Relaxed structures from a DFT study of an adlayer of C2H5 on Al/Sc-terminated Al3Sc(111)

They can include metastable forms and reference structures, such as a clean host or a free molecule. Learned potentials proposed many of the starting structures, and made any amorphous part.

A slab (Al48C16H40Sc16), relaxed in rev-vdW-DF2 with the first 32 atoms held:
120
Lattice="11.5808 0 0 -5.7904 10.0292 0 0 0 25" pbc="T T F"
Sc 0 0 6
Al 2.895 0 6
Sc 5.79 0 6
Al 8.686 0 6
Al -1.448 2.507 6
Al 1.448 2.507 6
Al 4.343 2.507 6
Al 7.238 2.507 6
Sc -2.895 5.015 6
Al 0 5.015 6
Sc 2.895 5.015 6
Al 5.79 5.015 6
Al -4.343 7.522 6
Al -1.448 7.522 6
Al 1.448 7.522 6
Al 4.343 7.522 6
Al 1.448 0.836 8.364
Al 4.343 0.836 8.364
Al 7.238 0.836 8.364
Al 10.133 0.836 8.364
Sc 0 3.343 8.364
Al 2.895 3.343 8.364
Sc 5.79 3.343 8.364
Al 8.686 3.343 8.364
Al -1.448 5.85 8.364
Al 1.448 5.85 8.364
Al 4.343 5.85 8.364
Al 7.238 5.85 8.364
Sc -2.895 8.358 8.364
Al 0 8.358 8.364
Sc 2.895 8.358 8.364
Al 5.79 8.358 8.364
Al 0.019 1.649 10.738
Al 5.833 1.643 10.667
Al -1.473 4.154 10.731
Al 1.431 4.157 10.738
Al 4.319 4.191 10.683
Al 7.237 4.205 10.729
Al -2.907 6.705 10.726
Sc -0.055 6.668 10.656
Al -4.362 9.208 10.743
Al 4.322 9.19 10.731
Sc 8.739 1.632 10.824
Sc 2.902 1.682 10.789
Al 2.857 6.689 10.781
Sc 5.752 6.697 10.838
Al -1.481 9.205 10.794
Al 1.448 9.177 10.776
Al 4.543 2.587 12.889
Al 7.235 2.591 12.883
Al -0.007 4.92 12.913
Al 1.323 7.511 13.012
Al -4.35 7.713 13.047
Sc 5.807 0.031 13.143
Sc 2.862 4.966 13.111
Sc -2.921 5.091 13.1
Al -1.44 7.475 13.148
Sc 5.769 10.006 13.147
Al 5.838 4.978 13.227
Al 2.974 0.125 13.275
Al 1.381 2.531 13.284
Al 4.103 7.519 13.259
Al 2.838 9.961 13.485
Al -1.387 2.518 13.72
H 6.401 1.116 14.89
H 3.457 3.764 14.86
C 2.47 3.243 14.959
H -1.89 5.389 15.01
C -1.761 6.494 15.028
C 6.522 8.393 14.984
C 7.394 0.643 15.121
H 2.839 2.223 15.143
H 7.84 4.741 15.149
C 6.754 4.966 15.127
H 2.983 5.671 15.122
C 3.74 6.484 15.083
H -0.805 9.373 15.055
C -1.832 9.816 15.135
H 11.093 0.219 15.246
H 8.004 1.56 15.225
H 5.782 7.651 15.299
H -4.103 8.045 15.413
H -2.396 8.908 15.398
H 4.65 6.018 15.479
H -2.685 6.863 15.503
H 6.701 5.968 15.578
H 0.369 6.501 15.57
H 1.246 0.379 15.69
H 6.133 2.94 15.69
C -1.668 3.008 15.74
C -5.386 9.706 15.676
H 2.256 7.901 15.771
H 8.895 3.411 15.862
H -0.993 3.868 15.877
C -0.614 6.698 16.027
C 6.14 3.956 16.109
H 1.272 4.703 16.088
C 3.207 7.476 16.116
C 1.783 3.74 16.232
H 4.528 1.603 16.265
H 3.9 8.314 16.28
C 3.96 0.671 16.393
H 5.097 4.21 16.356
H -0.601 7.73 16.401
C 7.237 0.053 16.531
H 1.022 3.025 16.568
H 0.786 9.206 16.551
H 2.942 0.949 16.706
H 5.872 9.54 16.716
H 9.617 1.081 16.765
C 10.153 2.029 16.895
H -0.72 6.033 16.903
H -0.364 1.78 17.012
H 2.405 9.771 16.96
H 2.504 3.867 17.06
H 6.701 3.92 17.06
H 3.025 6.995 17.095
H 4.407 0.127 17.244
H 6.81 0.808 17.214
H 9.82 2.46 17.856

A slab (Al48C16H40Sc16), relaxed in rev-vdW-DF2 with the first 32 atoms held:
120
Lattice="11.5808 0 0 -5.7904 10.0292 0 0 0 25" pbc="T T F"
Sc 0 0 6
Al 2.895 0 6
Sc 5.79 0 6
Al 8.686 0 6
Al -1.448 2.507 6
Al 1.448 2.507 6
Al 4.343 2.507 6
Al 7.238 2.507 6
Sc -2.895 5.015 6
Al 0 5.015 6
Sc 2.895 5.015 6
Al 5.79 5.015 6
Al -4.343 7.522 6
Al -1.448 7.522 6
Al 1.448 7.522 6
Al 4.343 7.522 6
Al 1.448 0.836 8.364
Al 4.343 0.836 8.364
Al 7.238 0.836 8.364
Al 10.133 0.836 8.364
Sc 0 3.343 8.364
Al 2.895 3.343 8.364
Sc 5.79 3.343 8.364
Al 8.686 3.343 8.364
Al -1.448 5.85 8.364
Al 1.448 5.85 8.364
Al 4.343 5.85 8.364
Al 7.238 5.85 8.364
Sc -2.895 8.358 8.364
Al 0 8.358 8.364
Sc 2.895 8.358 8.364
Al 5.79 8.358 8.364
Sc -0.058 6.659 10.647
Al 0.024 1.656 10.746
Al 5.828 1.654 10.672
Al -1.475 4.151 10.739
Al 1.441 4.153 10.741
Al 4.32 4.188 10.686
Al 7.222 4.201 10.748
Al -2.909 6.692 10.728
Al -4.362 9.21 10.743
Al 1.441 9.19 10.747
Al 4.325 9.196 10.727
Sc 8.735 1.645 10.817
Sc 2.903 1.677 10.795
Al 2.861 6.684 10.769
Sc 5.75 6.701 10.844
Al -1.483 9.201 10.803
Al 4.535 2.588 12.909
Al 7.221 2.573 12.913
Al -0.004 4.906 12.907
Al 1.316 7.536 12.928
Al -4.322 7.721 13.047
Sc 5.824 0.028 13.141
Sc 2.867 4.99 13.133
Sc 8.644 5.082 13.125
Sc 5.791 10.008 13.144
Al 5.816 4.986 13.23
Al -1.429 7.465 13.158
Al 2.982 0.131 13.301
Al 1.422 2.534 13.343
Al 4.117 7.498 13.274
Al 2.875 9.96 13.36
Al -1.389 2.501 13.684
C 2.519 3.278 15.017
H 3.375 4.002 14.972
H -1.921 5.431 15.038
H 2.399 5.976 15.01
C -1.74 6.527 15.046
C 6.458 8.382 14.969
H -0.796 9.274 15.031
C 7.54 0.422 15.099
H 6.497 0.823 15.072
C 6.689 4.998 15.13
C 3.269 6.673 15.124
C -1.781 9.801 15.138
H 11.13 0.292 15.224
H 3.078 2.339 15.152
H 7.778 5.16 15.249
H 2.729 7.623 15.235
H 5.687 7.645 15.218
H 8.1 1.354 15.289
H -4.199 7.981 15.425
H -2.409 8.94 15.423
H -2.641 6.948 15.521
H 6.281 5.921 15.564
H 0.386 6.424 15.589
H 6.838 2.899 15.75
C -1.675 3.081 15.676
C -5.45 9.673 15.707
H 8.94 3.605 15.759
H -0.907 3.866 15.764
H 1.222 0.275 15.872
H 5.248 3.605 16.018
C 6.325 3.825 16.045
C -0.584 6.677 16.044
H 4.726 1.561 16.221
H 1.293 8.632 16.24
C 1.754 3.561 16.312
H 1.17 4.49 16.256
C 1.857 9.568 16.348
C 4.114 0.663 16.385
H -0.52 7.709 16.413
H 1.049 2.75 16.534
H 4.361 5.375 16.543
C 3.891 6.364 16.493
H 2.903 9.296 16.561
H 3.127 0.997 16.739
H 5.668 9.463 16.686
H 4.651 7.106 16.784
H 9.298 1.354 16.913
C 10.029 2.171 16.906
H -0.726 6.024 16.924
H -0.557 1.715 16.989
H 6.596 4.029 17.097
H 4.575 0.103 17.219
H 7.257 0.057 17.243
H 2.437 3.649 17.177
H 3.112 6.392 17.276
H 9.869 2.75 17.834

A slab (Al48C16H40Sc16), relaxed in rev-vdW-DF2 with the first 32 atoms held:
120
Lattice="11.5808 0 0 -5.7904 10.0292 0 0 0 25" pbc="T T F"
Sc 0 0 6
Al 2.895 0 6
Sc 5.79 0 6
Al 8.686 0 6
Al -1.448 2.507 6
Al 1.448 2.507 6
Al 4.343 2.507 6
Al 7.238 2.507 6
Sc -2.895 5.015 6
Al 0 5.015 6
Sc 2.895 5.015 6
Al 5.79 5.015 6
Al -4.343 7.522 6
Al -1.448 7.522 6
Al 1.448 7.522 6
Al 4.343 7.522 6
Al 1.448 0.836 8.364
Al 4.343 0.836 8.364
Al 7.238 0.836 8.364
Al 10.133 0.836 8.364
Sc 0 3.343 8.364
Al 2.895 3.343 8.364
Sc 5.79 3.343 8.364
Al 8.686 3.343 8.364
Al -1.448 5.85 8.364
Al 1.448 5.85 8.364
Al 4.343 5.85 8.364
Al 7.238 5.85 8.364
Sc -2.895 8.358 8.364
Al 0 8.358 8.364
Sc 2.895 8.358 8.364
Al 5.79 8.358 8.364
Al 5.832 1.65 10.668
Al 0.02 1.654 10.744
Al -1.48 4.16 10.725
Al 1.431 4.157 10.742
Al 4.322 4.194 10.685
Al 7.237 4.205 10.734
Al -2.909 6.705 10.731
Sc -0.055 6.665 10.664
Al -4.359 9.206 10.748
Al 4.328 9.19 10.717
Sc 8.74 1.629 10.82
Sc 2.909 1.684 10.784
Al 2.858 6.689 10.784
Sc 5.753 6.699 10.842
Al -1.483 9.203 10.786
Al 1.447 9.176 10.771
Al 4.537 2.598 12.902
Al 7.247 2.592 12.889
Al -0.021 4.913 12.93
Al 1.323 7.514 13.014
Sc 5.793 0.029 13.121
Sc 2.863 4.968 13.114
Sc -2.923 5.09 13.116
Al -1.44 7.471 13.148
Al -4.355 7.706 13.067
Sc 5.768 10.004 13.13
Al 5.841 4.974 13.236
Al 2.971 0.128 13.262
Al 1.385 2.532 13.251
Al 4.112 7.525 13.254
Al 2.812 9.954 13.438
Al -1.431 2.571 13.692
H 6.345 1.071 14.891
H 3.365 3.76 14.921
C 2.361 3.272 14.988
H -1.833 5.381 15.028
C -1.729 6.494 15.041
C 6.573 8.374 15.014
H -0.785 9.403 15.035
C 7.389 0.702 15.075
H 7.923 1.673 15.097
C 6.791 4.925 15.133
H 3.034 5.677 15.128
C 3.761 6.517 15.082
C -1.823 9.823 15.113
H 10.966 0.027 15.245
H 2.695 2.252 15.222
H 7.844 4.56 15.153
H 5.866 7.608 15.347
H -2.363 8.902 15.381
H 1.116 0.464 15.498
H 4.689 6.083 15.473
H -2.651 6.85 15.528
H -4.039 8.094 15.459
H 6.841 5.928 15.584
H 0.407 6.47 15.556
C -5.42 9.695 15.639
H 6.064 2.953 15.744
C 10.17 2.333 15.771
H 2.268 7.936 15.761
H 0.632 4.292 15.898
H 9.775 1.325 15.957
H -0.33 2.252 15.953
C -0.56 6.749 16.002
C 6.053 3.99 16.105
C 3.212 7.503 16.114
H 4.461 1.643 16.226
C 1.591 3.84 16.191
H 4.998 4.274 16.236
H -0.5 7.81 16.277
H 3.908 8.334 16.295
C 3.95 0.681 16.368
C 7.377 0.192 16.525
H 1.006 9.296 16.644
H 2.922 0.897 16.7
H -1.674 4.303 16.726
H 2.165 4.621 16.717
H 5.967 9.615 16.722
H 8.464 3.277 16.766
C 9.56 3.264 16.817
H 1.369 3.058 16.936
H -0.672 6.177 16.941
H 2.601 10.022 16.896
H 6.513 4.002 17.109
H 3.015 7.018 17.089
H 4.446 0.166 17.21
H 6.931 0.949 17.193
H 9.823 2.933 17.839

A slab (Al48C16H40Sc16), relaxed in rev-vdW-DF2 with the first 32 atoms held:
120
Lattice="11.5808 0 0 -5.7904 10.0292 0 0 0 25" pbc="T T F"
Sc 0 0 6
Al 2.895 0 6
Sc 5.79 0 6
Al 8.686 0 6
Al -1.448 2.507 6
Al 1.448 2.507 6
Al 4.343 2.507 6
Al 7.238 2.507 6
Sc -2.895 5.015 6
Al 0 5.015 6
Sc 2.895 5.015 6
Al 5.79 5.015 6
Al -4.343 7.522 6
Al -1.448 7.522 6
Al 1.448 7.522 6
Al 4.343 7.522 6
Al 1.448 0.836 8.364
Al 4.343 0.836 8.364
Al 7.238 0.836 8.364
Al 10.133 0.836 8.364
Sc 0 3.343 8.364
Al 2.895 3.343 8.364
Sc 5.79 3.343 8.364
Al 8.686 3.343 8.364
Al -1.448 5.85 8.364
Al 1.448 5.85 8.364
Al 4.343 5.85 8.364
Al 7.238 5.85 8.364
Sc -2.895 8.358 8.364
Al 0 8.358 8.364
Sc 2.895 8.358 8.364
Al 5.79 8.358 8.364
Al 0.018 1.648 10.738
Al 5.832 1.643 10.668
Al -1.474 4.153 10.731
Al 1.43 4.156 10.737
Al 4.318 4.19 10.684
Al 7.236 4.204 10.728
Al -2.908 6.705 10.726
Sc -0.056 6.667 10.657
Al -4.363 9.208 10.742
Al 4.321 9.189 10.731
Sc 8.738 1.631 10.824
Sc 2.901 1.681 10.789
Al 2.856 6.688 10.781
Sc 5.75 6.696 10.837
Al -1.482 9.205 10.794
Al 1.447 9.176 10.776
Al 4.54 2.586 12.89
Al 7.232 2.59 12.883
Al -0.009 4.918 12.914
Al 1.32 7.509 13.012
Al -4.351 7.712 13.046
Sc 5.804 0.029 13.144
Sc 2.859 4.964 13.11
Sc -2.923 5.09 13.1
Al -1.443 7.473 13.148
Sc 5.766 10.004 13.146
Al 5.836 4.977 13.227
Al 2.971 0.125 13.276
Al 1.378 2.529 13.283
Al 4.1 7.518 13.258
Al 2.835 9.959 13.484
Al -1.391 2.516 13.718
H 6.396 1.113 14.889
H 3.451 3.763 14.865
C 2.465 3.239 14.959
H -1.898 5.387 15.011
C -1.767 6.492 15.027
C 6.517 8.394 14.982
C 7.389 0.638 15.12
H 2.836 2.22 15.141
H 7.834 4.739 15.149
C 6.748 4.965 15.127
H 2.98 5.667 15.121
C 3.737 6.48 15.082
H -0.81 9.37 15.055
C -1.837 9.816 15.137
H 11.101 0.231 15.243
H 8 1.554 15.226
H 5.775 7.653 15.297
H -4.109 8.042 15.411
H -2.403 8.908 15.4
H 4.647 6.014 15.478
H -2.689 6.863 15.502
H 6.695 5.966 15.579
H 0.363 6.492 15.57
H 1.251 0.373 15.7
H 6.124 2.939 15.687
C -1.68 3.002 15.738
C -5.387 9.707 15.676
H 2.25 7.891 15.773
H 8.881 3.403 15.854
H -1.008 3.864 15.881
C -0.619 6.693 16.026
C 6.134 3.953 16.108
H 1.272 4.699 16.092
C 3.203 7.471 16.116
C 1.773 3.731 16.231
H 4.528 1.602 16.266
H 3.893 8.311 16.277
C 3.958 0.671 16.395
H 5.092 4.209 16.357
H -0.602 7.726 16.399
C 7.23 0.045 16.529
H 0.779 9.198 16.546
H 1.004 3.019 16.555
H 2.941 0.951 16.708
H 5.862 9.539 16.713
H 9.61 1.069 16.753
C 10.136 2.021 16.892
H -0.728 6.03 16.904
H -0.381 1.781 17.022
H 2.397 9.762 16.959
H 2.489 3.844 17.066
H 6.695 3.915 17.059
H 3.025 6.989 17.096
H 4.404 0.127 17.245
H 6.801 0.798 17.212
H 9.787 2.446 17.851

A slab (Al48C18H45Sc16), relaxed in rev-vdW-DF2 with the first 32 atoms held:
127
Lattice="11.5808 0 0 -5.7904 10.0292 0 0 0 25" pbc="T T F"
Sc 0 0 6
Al 2.895 0 6
Sc 5.79 0 6
Al 8.686 0 6
Al -1.448 2.507 6
Al 1.448 2.507 6
Al 4.343 2.507 6
Al 7.238 2.507 6
Sc -2.895 5.015 6
Al 0 5.015 6
Sc 2.895 5.015 6
Al 5.79 5.015 6
Al -4.343 7.522 6
Al -1.448 7.522 6
Al 1.448 7.522 6
Al 4.343 7.522 6
Al 1.448 0.836 8.364
Al 4.343 0.836 8.364
Al 7.238 0.836 8.364
Al 10.133 0.836 8.364
Sc 0 3.343 8.364
Al 2.895 3.343 8.364
Sc 5.79 3.343 8.364
Al 8.686 3.343 8.364
Al -1.448 5.85 8.364
Al 1.448 5.85 8.364
Al 4.343 5.85 8.364
Al 7.238 5.85 8.364
Sc -2.895 8.358 8.364
Al 0 8.358 8.364
Sc 2.895 8.358 8.364
Al 5.79 8.358 8.364
Al 0 1.628 10.716
Al 5.751 1.679 10.685
Sc 8.591 1.663 10.723
Al 1.465 4.146 10.693
Al -1.475 4.177 10.71
Al 4.32 4.195 10.742
Sc 0.046 6.626 10.724
Al -2.881 6.689 10.72
Sc 5.828 6.761 10.734
Al -4.319 9.227 10.687
Al -1.421 9.22 10.73
Al 7.197 4.202 10.753
Al 2.898 6.7 10.814
Al 1.445 9.192 10.789
Al 4.338 9.192 10.801
Sc 2.899 1.674 10.895
Al 10.128 2.442 12.8
Al -1.377 7.588 12.838
Al 5.649 5.063 12.916
Sc 5.782 0.067 13.141
Al -0.107 4.811 13.136
Sc -2.903 5.037 13.116
Sc 2.813 4.97 13.149
Sc -5.739 10.012 13.143
Al 8.64 0.03 13.187
Al 1.273 2.431 13.203
Al 7.08 2.713 13.166
Al 1.454 7.491 13.199
Al 4.411 7.536 13.213
Al -4.093 7.586 13.162
Al 4.39 2.671 13.327
Al -2.778 9.986 13.319
H -0.547 1.146 14.938
H 8.689 2.232 14.947
C 8.14 3.186 14.905
H 2.347 3.754 14.947
H 9.004 3.878 14.901
H 6.899 0.91 15.042
C -0.951 5.424 14.957
H 7.634 5.422 14.967
H 1.547 5.506 15.035
H -2.007 5.75 14.994
H -0.457 6.408 14.995
H 6.317 6.459 15.023
C 7.415 6.508 14.952
H 6.064 8.748 15.019
H -0.689 9.046 14.958
C 7.688 0.126 15.097
C 0.451 1.628 15.073
C 3.385 3.346 15.073
C 1.923 6.552 15.071
C 4.988 8.443 15.075
H 4.412 9.383 15.138
C -1.55 9.738 15.144
H 3.024 6.47 15.164
H 1.355 9.204 15.216
H 0.113 2.649 15.301
H 3.13 2.325 15.394
H -2.295 8.99 15.456
H 4.672 4.926 15.883
H 5.149 1.473 16.096
H 1.712 0.168 16.15
C 7.409 3.39 16.238
C 4.047 4.092 16.237
H 6.769 4.281 16.238
C 1.094 1.057 16.342
C -0.686 4.69 16.283
C -3.613 7.076 16.268
H -2.516 7.155 16.273
C 8.417 0.367 16.434
C 4.582 0.573 16.364
H 9.15 1.187 16.399
H -1.235 3.74 16.36
H 0.381 4.454 16.419
C 1.409 7.103 16.415
H 0.333 7.336 16.402
H 6.761 2.537 16.468
H 5.372 6.825 16.541
C 4.841 7.78 16.455
H -4.009 8.081 16.472
H 3.796 7.572 16.702
H 1.92 8.024 16.706
H 1.73 1.806 16.837
H 4.689 3.426 16.826
H 3.174 9.509 16.763
H 3.686 0.901 16.906
H 3.297 4.516 16.928
H 5.197 0 17.082
H 0.321 0.765 17.076
H 8.118 3.493 17.079
H -0.992 5.307 17.147
H 7.689 6.441 17.129
H 7.7 0.61 17.237
H 1.571 6.376 17.23
H 5.237 8.439 17.248

A slab (Al48C18H45Sc16), relaxed in rev-vdW-DF2 with the first 32 atoms held:
127
Lattice="11.5808 0 0 -5.7904 10.0292 0 0 0 25" pbc="T T F"
Sc 0 0 6
Al 2.895 0 6
Sc 5.79 0 6
Al 8.686 0 6
Al -1.448 2.507 6
Al 1.448 2.507 6
Al 4.343 2.507 6
Al 7.238 2.507 6
Sc -2.895 5.015 6
Al 0 5.015 6
Sc 2.895 5.015 6
Al 5.79 5.015 6
Al -4.343 7.522 6
Al -1.448 7.522 6
Al 1.448 7.522 6
Al 4.343 7.522 6
Al 1.448 0.836 8.364
Al 4.343 0.836 8.364
Al 7.238 0.836 8.364
Al 10.133 0.836 8.364
Sc 0 3.343 8.364
Al 2.895 3.343 8.364
Sc 5.79 3.343 8.364
Al 8.686 3.343 8.364
Al -1.448 5.85 8.364
Al 1.448 5.85 8.364
Al 4.343 5.85 8.364
Al 7.238 5.85 8.364
Sc -2.895 8.358 8.364
Al 0 8.358 8.364
Sc 2.895 8.358 8.364
Al 5.79 8.358 8.364
Al 1.497 4.169 10.648
Al -0.028 1.615 10.712
Al 5.785 1.702 10.693
Al 4.351 4.191 10.722
Sc 5.83 6.739 10.72
Al -4.3 9.226 10.75
Al -1.394 9.212 10.678
Al 1.447 9.192 10.725
Sc 2.943 1.663 10.807
Sc 8.659 1.677 10.817
Al -1.439 4.176 10.767
Al 7.249 4.195 10.763
Sc 0.023 6.647 10.764
Al -2.876 6.693 10.754
Al 2.886 6.697 10.783
Al 4.344 9.164 10.756
Al 1.326 2.535 12.826
Al 5.657 5.031 12.915
Al -1.448 7.744 12.915
Al 2.718 9.964 13.012
Sc 5.805 0.087 13.09
Al -0.102 4.86 13.144
Sc 2.835 4.966 13.113
Al 4.356 7.498 13.141
Sc 5.742 9.999 13.147
Al 10.198 2.375 13.202
Al 7.094 2.694 13.222
Sc -2.893 5.019 13.156
Al -4.153 7.541 13.157
Al 4.365 2.618 13.331
Al 1.394 7.447 13.252
Al 2.901 0.087 13.567
H 2.221 3.792 14.838
H 7.367 5.33 14.855
C 4.939 8.504 14.944
H 6.042 8.687 14.896
H 4.466 9.506 14.936
H 0.451 1.091 15.01
C 8.051 3.176 15.017
C 3.244 3.357 14.998
C -0.976 5.499 14.951
H -2.03 5.847 14.959
C 7.292 6.432 14.969
H -0.47 6.48 14.964
H 6.192 6.496 15.021
C 1.781 9.981 14.958
C -0.466 1.721 15.127
H 8.735 2.327 15.14
H 8.772 4.015 15.096
H 1.582 5.55 15.105
H 5.547 0.796 15.222
H 0.007 2.711 15.238
C 1.903 6.611 15.156
H 3.006 6.575 15.217
H 2.934 2.335 15.262
H -0.176 9.024 15.257
H 2.308 9.08 15.294
H 8.095 0.8 15.407
C 0.373 9.945 15.54
C -3.082 9.857 15.64
H -2.405 8.988 15.696
H -4.083 9.424 15.786
H 4.473 4.906 15.951
C 3.864 4.03 16.225
H 6.504 4.122 16.247
C 7.175 3.256 16.273
C -0.745 4.816 16.305
H -2.658 7.056 16.346
H 6.543 2.364 16.38
H -1.389 3.942 16.438
H 0.295 4.474 16.433
C -3.72 6.773 16.359
C 4.702 7.971 16.364
H 9.855 0.469 16.485
C 10.499 1.358 16.493
H 4.934 6.903 16.472
C 1.401 7.086 16.536
H 0.309 7.188 16.582
H 0.355 9.985 16.64
H 3.662 8.107 16.677
H 3.964 1.208 16.821
H 4.516 3.336 16.769
H -4.257 7.614 16.814
H 1.81 8.061 16.826
C 2.978 0.723 16.852
H 9.888 2.174 16.901
H 3.092 4.375 16.935
H 2.226 1.521 16.963
H 7.761 5.915 17.047
H -0.966 5.499 17.142
H 5.322 8.516 17.096
H -0.284 1.164 17.232
H 7.786 3.338 17.192
H 1.694 6.371 17.325
H 2.944 0.127 17.783

A slab (Al48C18H45Sc16), relaxed in rev-vdW-DF2 with the first 32 atoms held:
127
Lattice="11.5808 0 0 -5.7904 10.0292 0 0 0 25" pbc="T T F"
Sc 0 0 6
Al 2.895 0 6
Sc 5.79 0 6
Al 8.686 0 6
Al -1.448 2.507 6
Al 1.448 2.507 6
Al 4.343 2.507 6
Al 7.238 2.507 6
Sc -2.895 5.015 6
Al 0 5.015 6
Sc 2.895 5.015 6
Al 5.79 5.015 6
Al -4.343 7.522 6
Al -1.448 7.522 6
Al 1.448 7.522 6
Al 4.343 7.522 6
Al 1.448 0.836 8.364
Al 4.343 0.836 8.364
Al 7.238 0.836 8.364
Al 10.133 0.836 8.364
Sc 0 3.343 8.364
Al 2.895 3.343 8.364
Sc 5.79 3.343 8.364
Al 8.686 3.343 8.364
Al -1.448 5.85 8.364
Al 1.448 5.85 8.364
Al 4.343 5.85 8.364
Al 7.238 5.85 8.364
Sc -2.895 8.358 8.364
Al 0 8.358 8.364
Sc 2.895 8.358 8.364
Al 5.79 8.358 8.364
Al 0.01 1.64 10.735
Al 5.747 1.68 10.687
Sc 8.602 1.662 10.73
Al 1.459 4.143 10.692
Al -1.464 4.17 10.718
Al 4.303 4.187 10.725
Al 7.222 4.197 10.721
Sc 0.04 6.626 10.727
Al -2.883 6.683 10.715
Sc 5.822 6.762 10.729
Al -4.321 9.229 10.689
Al -1.425 9.224 10.728
Al 2.892 6.698 10.807
Al 1.445 9.189 10.794
Al 4.332 9.193 10.801
Sc 2.891 1.673 10.932
Al 10.145 2.439 12.825
Al 5.699 5.035 12.826
Al -1.4 7.58 12.824
Sc 5.77 0.07 13.13
Sc 2.84 4.969 13.145
Sc 8.677 5.018 13.116
Sc -5.733 10.016 13.146
Al 8.644 0.036 13.201
Al 7.068 2.694 13.166
Al -0.088 4.791 13.171
Al 1.426 7.482 13.202
Al 4.388 7.534 13.196
Al -4.112 7.571 13.168
Al 1.32 2.445 13.351
Al 4.345 2.649 13.37
Al -2.784 9.96 13.36
H -0.568 1.072 14.938
C 8.079 3.17 14.936
H 8.92 3.89 14.943
C -1 5.427 14.945
H 7.583 5.38 14.947
H -2.045 5.792 14.948
C 7.374 6.466 14.944
H -0.635 9.028 14.935
H 8.654 2.233 14.985
H 4.077 4.974 14.954
H -0.481 6.396 14.995
H 6.275 6.429 14.993
H 5.988 8.649 15.046
C 7.691 0.103 15.108
H 6.881 0.866 15.057
C 0.437 1.527 15.135
C 3.976 3.876 15.148
H 1.592 5.534 15.053
C 1.859 6.615 15.101
C 4.918 8.34 15.097
C -1.542 9.653 15.139
H 2.952 6.645 15.215
H 1.387 9.167 15.223
H 4.347 9.274 15.208
H 0.102 2.526 15.453
H 5.011 3.671 15.462
H -2.225 8.849 15.451
H 4.948 1.49 16.073
H 2.005 3.558 16.075
H -4.09 10.005 16.055
C 1.061 0.821 16.343
C 7.338 3.354 16.27
H -1.294 3.717 16.316
H 6.744 4.279 16.306
C -0.791 4.694 16.28
C -3.678 7.013 16.279
H -2.58 7.061 16.318
C 8.418 0.356 16.446
C 4.538 0.51 16.354
H 9.165 1.163 16.403
C 3.059 3.681 16.358
H 5.084 6.538 16.401
C 1.281 7.124 16.439
H 0.213 7.386 16.394
C 4.768 7.592 16.439
H 6.65 2.522 16.467
H 0.274 4.515 16.478
H -4.05 8.027 16.476
H 3.73 7.59 16.787
H 1.803 8.021 16.789
H 3.159 9.493 16.792
H 3.631 0.686 16.944
H 1.672 1.512 16.935
H 3.35 2.798 16.94
H 5.271 0.029 17.026
H 0.279 0.426 17.015
H 3.116 4.548 17.04
H 8.045 3.395 17.119
H -1.18 5.286 17.128
H 7.581 6.382 17.127
H 7.701 0.622 17.241
H 1.394 6.366 17.233
H 5.362 8.078 17.232

A slab (Al48C18H45Sc16), relaxed in rev-vdW-DF2 with the first 32 atoms held:
127
Lattice="11.5808 0 0 -5.7904 10.0292 0 0 0 25" pbc="T T F"
Sc 0 0 6
Al 2.895 0 6
Sc 5.79 0 6
Al 8.686 0 6
Al -1.448 2.507 6
Al 1.448 2.507 6
Al 4.343 2.507 6
Al 7.238 2.507 6
Sc -2.895 5.015 6
Al 0 5.015 6
Sc 2.895 5.015 6
Al 5.79 5.015 6
Al -4.343 7.522 6
Al -1.448 7.522 6
Al 1.448 7.522 6
Al 4.343 7.522 6
Al 1.448 0.836 8.364
Al 4.343 0.836 8.364
Al 7.238 0.836 8.364
Al 10.133 0.836 8.364
Sc 0 3.343 8.364
Al 2.895 3.343 8.364
Sc 5.79 3.343 8.364
Al 8.686 3.343 8.364
Al -1.448 5.85 8.364
Al 1.448 5.85 8.364
Al 4.343 5.85 8.364
Al 7.238 5.85 8.364
Sc -2.895 8.358 8.364
Al 0 8.358 8.364
Sc 2.895 8.358 8.364
Al 5.79 8.358 8.364
Al 5.798 1.644 10.716
Sc 8.726 1.623 10.715
Sc 2.926 1.729 10.735
Al 7.28 4.188 10.702
Al 2.888 6.624 10.683
Al -2.924 6.688 10.683
Al -4.357 9.201 10.726
Al 1.451 9.16 10.729
Al 4.37 9.163 10.662
Al 0 1.69 10.82
Al -1.441 4.178 10.795
Al 4.375 4.209 10.761
Sc -0.078 6.673 10.755
Al -1.476 9.197 10.753
Al 1.458 4.17 10.85
Sc 5.823 6.66 10.872
Al 7.258 2.584 12.828
Al 2.754 0.011 12.905
Al 1.515 7.422 12.875
Al 4.182 7.585 12.899
Al 4.564 2.497 13.149
Sc 8.622 5.083 13.122
Al 2.783 9.881 13.102
Sc -0.007 10.005 13.116
Sc 5.71 9.988 13.143
Al 1.495 2.475 13.23
Al 10.101 2.477 13.188
Al -0.027 5.045 13.247
Al -1.618 7.687 13.184
Sc 3.008 5.012 13.279
Al -4.318 7.67 13.361
Al 5.816 5.026 13.548
H 4.654 0.328 14.9
C 7.731 0.342 14.939
C -0.577 8.155 14.926
H 5.21 8.778 14.944
H 0.278 8.857 14.922
H 10.201 0.49 14.996
H 6.664 0.617 15.021
H 8.182 1.34 15.044
H 3.406 1.425 15.043
C 4.504 1.425 14.958
H 8.156 4.011 14.978
H -0.024 7.204 14.974
H 0.093 1.458 15.145
C 10.573 1.535 15.052
C 1.925 3.211 15.148
H 2.967 3.576 15.056
H -1.796 5.829 15.081
H 2.258 6.04 15.118
C 6.248 8.384 15.096
H -1.438 4.113 15.24
H 1.292 4.106 15.208
C 7.242 4.611 15.199
C -0.959 5.097 15.156
C 4.407 5.332 15.284
H 6.567 3.791 15.489
H 5.992 7.381 15.464
H 5.262 5.926 15.616
H 4.516 4.381 15.816
C 3.17 6.07 15.777
H 3.37 7.143 15.886
H -4.02 9.963 15.851
H -3.598 6.427 16.2
H 1.771 8.553 16.165
C -4.659 9.153 16.232
H -1.967 9.245 16.237
C 2.27 9.532 16.181
C 5.098 1.867 16.307
H 6.178 2.066 16.268
C -1.318 8.362 16.251
H 3.349 9.335 16.27
C 10.056 2.055 16.408
H 8.992 2.336 16.388
C 7.511 5.466 16.445
C -0.297 5.36 16.524
H 0.352 6.246 16.543
H -1.959 7.503 16.482
C 1.885 2.573 16.552
H 2.509 1.679 16.651
H 4.616 2.779 16.685
H -0.977 2.94 16.745
H 2.817 5.669 16.742
H 0.873 2.283 16.849
H 0.32 4.514 16.846
H -4.024 8.491 16.837
H -5.396 9.61 16.915
H 6.592 5.685 17.009
H 7.745 0.014 17.108
H 4.946 1.094 17.081
H 8.185 4.938 17.143
H -0.616 8.479 17.096
H 10.17 1.29 17.196
H 2.246 3.292 17.311
H -1.062 5.508 17.307
